Relaxed surfaces of Ti3C2Pt2 (R-3m)

Miller indices refer to the conventional cell with roughly a = 3.0 Å, c = 33.7 Å. A slab's termination, or an adsorbate's site, needn't be the most stable one. Unless it was free, the lattice is the bulk crystal's, which may come from another functional.

A (0001) slab with F added as an adsorbate (C8FPt8Ti12), relaxed in r2SCAN with the first 16 atoms held:
29
Lattice="6.0158 0 0 -3.0079 5.2098 0 0 0 23.6683" pbc="T T F"
Pt 0 0 6.159
Pt 3.008 0 6.159
Pt -1.504 2.605 6.159
Pt 1.504 2.605 6.159
Ti 1.504 0.868 8.167
Ti 4.512 0.868 8.167
Ti 0 3.473 8.167
Ti 3.008 3.473 8.167
C 0 1.737 9.285
C 3.008 1.737 9.285
C -1.504 4.342 9.285
C 1.504 4.342 9.285
Ti 0 0 10.584
Ti 3.008 0 10.584
Ti -1.504 2.605 10.584
Ti 1.504 2.605 10.584
C 1.506 0.87 11.873
C 4.509 0.87 11.873
C 0 3.473 11.872
C 3.008 3.47 11.873
Ti -0.001 1.716 13.018
Ti 3.008 1.737 13.005
Ti -1.523 4.352 13.018
Ti 1.522 4.352 13.02
Pt 0.014 0.008 15.001
Pt 1.503 2.608 15.005
Pt 4.506 2.601 15.005
Pt 0.002 5.207 15.005
F 0.064 0.037 17.009

A (0001) slab with F added as an adsorbate (C8FPt8Ti12), relaxed in r2SCAN with the first 16 atoms held:
29
Lattice="6.0158 0 0 -3.0079 5.2098 0 0 0 23.6683" pbc="T T F"
Pt 0 0 6.159
Pt 3.008 0 6.159
Pt -1.504 2.605 6.159
Pt 1.504 2.605 6.159
Ti 1.504 0.868 8.167
Ti 4.512 0.868 8.167
Ti 0 3.473 8.167
Ti 3.008 3.473 8.167
C 0 1.737 9.285
C 3.008 1.737 9.285
C -1.504 4.342 9.285
C 1.504 4.342 9.285
Ti 0 0 10.584
Ti 3.008 0 10.584
Ti -1.504 2.605 10.584
Ti 1.504 2.605 10.584
C 1.504 0.868 11.869
C 4.512 0.866 11.875
C 0.001 3.474 11.875
C 3.006 3.475 11.875
Ti 0 1.739 12.998
Ti 3.01 1.738 12.995
Ti -1.502 4.34 12.998
Ti 1.5 4.339 13.074
Pt 0.045 0.026 15
Pt 2.936 0.045 15
Pt 1.507 2.52 15
Pt -1.501 2.607 14.986
F 1.602 0.925 16.754
